Relaxed structures from a DFT study of these cases:
- an inhibitor layer of butanal (bound by butanal → C4H7O* + ½ H2) on bare Co(0001)
- a full inhibitor layer of butanal (bound by butanal → C4H7O* + ½ H2) on bare Co(0001)

They can include metastable forms and reference structures, such as a clean host or a free molecule. Learned potentials proposed many of the starting structures, and made any amorphous part.

A slab (C16Co112H28O4, net moment 199.3 μB), relaxed in r2SCAN+rVV10 with the first 56 atoms held:
160
Lattice="13.0347 0 0 -6.5174 11.2884 0 0 0 25" pbc="T T F"
Co 3.724 0.537 6
Co 10.242 0.537 6
Co -0.466 1.344 6
Co 6.052 1.344 6
Co 1.862 2.15 6
Co 8.38 2.15 6
Co 4.19 2.957 6
Co 10.707 2.957 6
Co 0 3.763 6
Co 6.517 3.763 6
Co 2.328 4.569 6
Co 8.845 4.569 6
Co -1.862 5.375 6
Co 4.655 5.375 6
Co 0.465 6.182 6
Co 6.983 6.182 6
Co -3.724 6.988 6
Co 2.793 6.988 6
Co -1.397 7.794 6
Co 5.121 7.794 6
Co 0.931 8.601 6
Co 7.448 8.601 6
Co -3.259 9.407 6
Co 3.259 9.407 6
Co -0.931 10.213 6
Co 5.586 10.213 6
Co -5.121 11.02 6
Co 1.397 11.02 6
Co 5.121 0.269 8.001
Co 11.638 0.269 8.001
Co 0.931 1.075 8.001
Co 7.448 1.075 8.001
Co 3.259 1.881 8.001
Co 9.776 1.881 8.001
Co -0.931 2.688 8.001
Co 5.586 2.688 8.001
Co 1.397 3.494 8.001
Co 7.914 3.494 8.001
Co 3.724 4.3 8.001
Co 10.242 4.3 8.001
Co -0.465 5.107 8.001
Co 6.052 5.107 8.001
Co 1.862 5.913 8.001
Co 8.38 5.913 8.001
Co -2.328 6.719 8.001
Co 4.19 6.719 8.001
Co 0 7.526 8.001
Co 6.517 7.526 8.001
Co -4.19 8.332 8.001
Co 2.328 8.332 8.001
Co -1.862 9.138 8.001
Co 4.655 9.138 8.001
Co 0.466 9.945 8.001
Co 6.983 9.945 8.001
Co -3.724 10.751 8.001
Co 2.793 10.751 8.001
Co 3.729 0.544 10.039
Co 6.052 1.357 10.045
Co 1.862 2.147 10.049
Co 0 3.768 10.027
Co 2.334 4.573 10.048
Co -1.863 5.38 10.028
Co 0.477 6.193 10.022
Co 7.004 6.185 10.048
Co -1.388 7.808 10.04
Co 0.956 8.601 10.044
Co -0.927 10.22 10.05
Co 1.403 11.034 10.035
Co 10.252 0.555 10.073
Co -0.454 1.346 10.091
Co 8.381 2.151 10.111
Co 4.187 2.971 10.065
Co 10.695 2.953 10.071
Co 6.525 3.759 10.051
Co 8.841 4.575 10.069
Co 4.65 5.397 10.06
Co -3.71 6.997 10.108
Co 2.793 6.996 10.131
Co 5.117 7.801 10.067
Co 7.474 8.619 10.079
Co -3.251 9.401 10.071
Co 3.26 9.412 10.084
Co 5.599 10.228 10.078
Co -5.119 11.036 10.086
Co 1.398 3.466 11.946
Co 10.281 4.343 11.945
Co 6.039 5.101 11.946
Co 0.03 7.516 11.94
Co 6.515 7.525 11.925
Co 0.464 9.924 11.948
Co 5.118 0.274 11.97
Co 7.395 1.03 12.03
Co 3.249 1.876 11.97
Co -0.919 2.733 11.964
Co 5.579 2.683 11.971
Co 3.721 4.304 11.99
Co -0.433 5.114 11.951
Co 1.83 5.85 12.033
Co -2.239 6.709 12.015
Co -1.835 9.146 11.979
Co 4.678 9.181 11.982
Co -3.689 10.757 11.97
Co 2.766 10.784 11.954
Co 11.596 0.365 12.079
Co 0.921 1.057 12.094
Co 9.784 1.925 12.13
Co 7.909 3.557 12.055
Co 8.339 5.916 12.052
Co 4.222 6.744 12.106
Co -4.169 8.35 12.134
Co 2.338 8.384 12.101
Co 7.065 9.927 12.064
C 0.04 0.245 13.596
C 8.263 1.479 13.617
C 2.823 6.194 13.598
C -3.04 7.216 13.621
O 5.817 10.433 13.617
O 8.695 2.711 13.724
O 8.708 6.998 13.724
O 3.146 7.459 13.739
H 3.178 4.295 14.509
H 5.621 6.406 14.57
H 2.445 1.066 14.74
H -0.768 6.071 14.69
H -1.631 8.371 14.735
H -4.507 9.883 14.737
H 1.473 10.945 14.701
H 5.729 1.97 14.77
H 10.122 4.767 14.773
C 2.967 5.325 14.827
C 8.297 0.686 14.901
H 0.132 1.934 14.875
C -2.324 7.542 14.907
C 0.313 0.859 14.953
H 5.683 4.712 15.058
H 9.341 0.67 15.243
H 1.96 5.286 15.269
H 5.571 0.331 15.381
C 5.429 5.72 15.402
C -1.542 6.324 15.426
C 1.743 0.625 15.459
C 5.93 1.333 15.636
H -3.074 7.847 15.646
H 12.625 0.431 15.659
C -2.424 5.113 15.688
C -4.443 10.446 15.675
C 3.982 5.801 15.867
C 7.413 1.319 15.986
H -1.84 4.278 16.079
H -3.426 10.331 16.055
H 7.764 2.338 16.171
H 6.12 5.986 16.205
H 3.741 6.827 16.157
H -1.024 6.626 16.342
H 1.858 1.18 16.395
H 9.822 5.345 16.409
H -5.132 9.981 16.385
H 5.334 1.707 16.472
H 3.85 5.181 16.76
H 7.571 0.756 16.91
